Relaxed surfaces of SnV2I6 (P-31m)

Miller indices refer to the conventional cell with roughly a = 7.3 Å, c = 6.8 Å. A slab's termination, or an adsorbate's site, needn't be the most stable one. Unless it was free, the lattice is the bulk crystal's, which may come from another functional.

A (0001) slab (12 I, 2 Sn and 4 V atoms, net moment 12 μB), relaxed in r2SCAN+rVV10:
18
Lattice="7.3142 0 0 -3.6571 6.3343 0 0 0 24.7674" pbc="T T F"
I 4.632 0 7.27
I 1.341 2.323 7.27
I -2.316 4.011 7.27
Sn 0 0 8.91
V 3.657 2.111 8.946
V 0 4.223 8.946
I 2.624 0 10.609
I -1.312 2.273 10.609
I 2.345 4.061 10.609
I 4.69 0 14.159
I 1.312 2.273 14.159
I -2.345 4.061 14.159
V 3.657 2.111 15.822
V 0 4.223 15.822
Sn 0 0 15.857
I 2.682 0 17.497
I -1.341 2.323 17.497
I 2.316 4.011 17.497
